Relaxed crystal structures

Mn5(AsO4)3Cl (P63/m), relaxed in r2SCAN+U:
{"group": "P6_3/m", "cell": {"a": 9.906, "c": 6.234}, "sites": [["Mn", "4f", "1/3", "2/3", 0.0046], ["Mn", "6h", 0.2765, 0.0426, 0.25], ["As", "6h", 0.4074, 0.3843, 0.25], ["O", "6h", 0.1628, 0.6363, 0.25], ["O", "6h", 0.5389, 0.1453, 0.25], ["O", "12i", 0.0786, 0.3398, 0.538], ["Cl", "2a", 0, 0, 0.25]]}

NaMn3(CO3)4 (R32), relaxed in r2SCAN+U:
{"group": "R32", "cell": {"a": 9.652, "c": 7.947}, "sites": [["Na", "3a", 0, 0, 0], ["Mn", "9d", 0.535, 0, 0], ["C", "3b", 0, 0, 0.5], ["C", "9e", 0.4624, 0, 0.5], ["O", "9e", 0.5973, 0, 0.5], ["O", "9e", 0.8672, 0, 0.5], ["O", "18f", 0.0006, 0.2007, 0.8103]]}

NaMn3(CO3)4 (C2), relaxed in r2SCAN+U:
{"group": "C2", "cell": {"a": 7.677, "b": 9.563, "c": 6.247, "beta": 111.21}, "sites": [["Na", "2a", 0, -0.0036, 0], ["Mn", "2a", 0, 0.537, 0], ["Mn", "4c", 0.2681, 0.7324, 0.4677], ["C", "2b", 0, 0.5007, 0.5], ["C", "2b", 0, 0.9622, 0.5], ["C", "4c", 0.7296, 0.7683, 0.0371], ["O", "2b", 0, 0.0983, 0.5], ["O", "2b", 0, 0.3665, 0.5], ["O", "4c", 0.8039, 0.7028, 0.9085], ["O", "4c", 0.9311, 0.5668, 0.6293], ["O", "4c", 0.9123, 0.8997, 0.6102], ["O", "4c", 0.7052, 0.9005, 0.0056], ["O", "4c", 0.814, 0.2005, 0.8154]]}

NaMn3(CO3)4 (P-1), relaxed in r2SCAN+U:
{"group": "P-1", "cell": {"a": 4.779, "b": 8.195, "c": 5.898, "alpha": 116.27, "beta": 90.22, "gamma": 88.18}, "sites": [["Na", "1f", 0.5, 0, 0.5], ["Mn", "1a", 0, 0, 0], ["Mn", "1e", 0.5, 0.5, 0], ["Mn", "1g", 0, 0.5, 0.5], ["C", "2i", 0.0122, 0.2536, 0.7755], ["C", "2i", 0.4797, 0.7531, 0.7558], ["O", "2i", 0.2749, 0.262, 0.7896], ["O", "2i", 0.8592, 0.3721, 0.7389], ["O", "2i", 0.8836, 0.1218, 0.794], ["O", "2i", 0.7457, 0.7538, 0.7316], ["O", "2i", 0.3332, 0.8973, 0.7877], ["O", "2i", 0.3584, 0.612, 0.7431]]}

LiMn2P3O10 (P21/m), relaxed in r2SCAN+U:
{"group": "P2_1/m", "cell": {"a": 4.645, "b": 8.702, "c": 9.149, "beta": 97.39}, "sites": [["Li", "2a", 0, 0, 0], ["Mn", "4f", 0.0346, 0.0642, 0.3318], ["P", "2e", 0.3315, 0.25, 0.8247], ["P", "2e", 0.4579, 0.25, 0.1378], ["P", "2e", 0.598, 0.25, 0.5365], ["O", "2e", 0.3002, 0.25, 0.4466], ["O", "2e", 0.5562, 0.25, 0.9721], ["O", "2e", 0.554, 0.25, 0.709], ["O", "2e", 0.7493, 0.25, 0.2345], ["O", "4f", 0.1595, 0.1038, 0.8186], ["O", "4f", 0.231, 0.6039, 0.4829], ["O", "4f", 0.2825, 0.1044, 0.1495]]}
